Relaxed structures: NbTe2

Sheets with different numbers of (0001) layers were taken from layered NbTe2, stacked as in the bulk. Each sheet stands free in vacuum, and its atoms and in-plane lattice relaxed.

NbTe2 (P63/mmc), relaxed in rVV10:
{"group": "P6_3/mmc", "cell": {"a": 3.749, "c": 27.283}, "sites": [["Nb", "2a", 0, 0, 0], ["Nb", "2b", 0, 0, 0.25], ["Te", "4f", "1/3", "2/3", 0.0676], ["Te", "4f", "1/3", "2/3", 0.6829]]}

A sheet of NbTe2 (P63/mmc), 1 layer, relaxed in r2SCAN+D3(BJ):
3
Lattice="3.6766 0 0 -1.8383 3.1841 0 0 0 16.6862" pbc="T T F"
Te 1.838 1.061 6.516
Nb 0 0 8.343
Te 0 2.123 10.17

A sheet of NbTe2 (P63/mmc), 1 layer, relaxed in rVV10:
3
Lattice="3.7099 0 0 -1.855 3.2129 0 0 0 16.6862" pbc="T T F"
Te 1.855 1.071 6.477
Nb 0 0 8.343
Te 0 2.142 10.209

A sheet of NbTe2 (P63/mmc), 2 layers, relaxed in r2SCAN+D3(BJ):
6
Lattice="3.6793 0 0 -1.8397 3.1864 0 0 0 23.4963" pbc="T T F"
Te 1.84 1.062 6.525
Nb 0 0 8.36
Te 0 2.124 10.171
Te 1.84 1.062 13.339
Nb 0 0 15.14
Te 1.84 1.062 16.986

A sheet of NbTe2 (P63/mmc), 2 layers, relaxed in rVV10:
6
Lattice="3.725 0 0 -1.8625 3.2259 0 0 0 23.4963" pbc="T T F"
Te 1.863 1.075 6.451
Nb 0 0 8.319
Te 0 2.151 10.163
Te 1.863 1.075 13.348
Nb 0 0 15.181
Te 1.863 1.075 17.061

A sheet of NbTe2 (P63/mmc), 3 layers, relaxed in r2SCAN+D3(BJ):
9
Lattice="3.6838 0 0 -1.8419 3.1902 0 0 0 30.3286" pbc="T T F"
Te 1.842 1.063 6.573
Nb 0 0 8.409
Te 0 2.127 10.213
Te 1.842 1.063 13.357
Nb 0 0 15.164
Te 1.842 1.063 16.971
Te 0 2.127 20.115
Nb 0 0 21.919
Te 1.842 1.063 23.755

A sheet of NbTe2 (P63/mmc), 3 layers, relaxed in rVV10:
9
Lattice="3.7334 0 0 -1.8667 3.2332 0 0 0 30.3286" pbc="T T F"
Te 1.867 1.078 6.451
Nb 0 0 8.318
Te 0 2.155 10.155
Te 1.867 1.078 13.324
Nb 0 0 15.164
Te 1.867 1.078 17.004
Te 0 2.155 20.174
Nb 0 0 22.01
Te 1.867 1.078 23.878
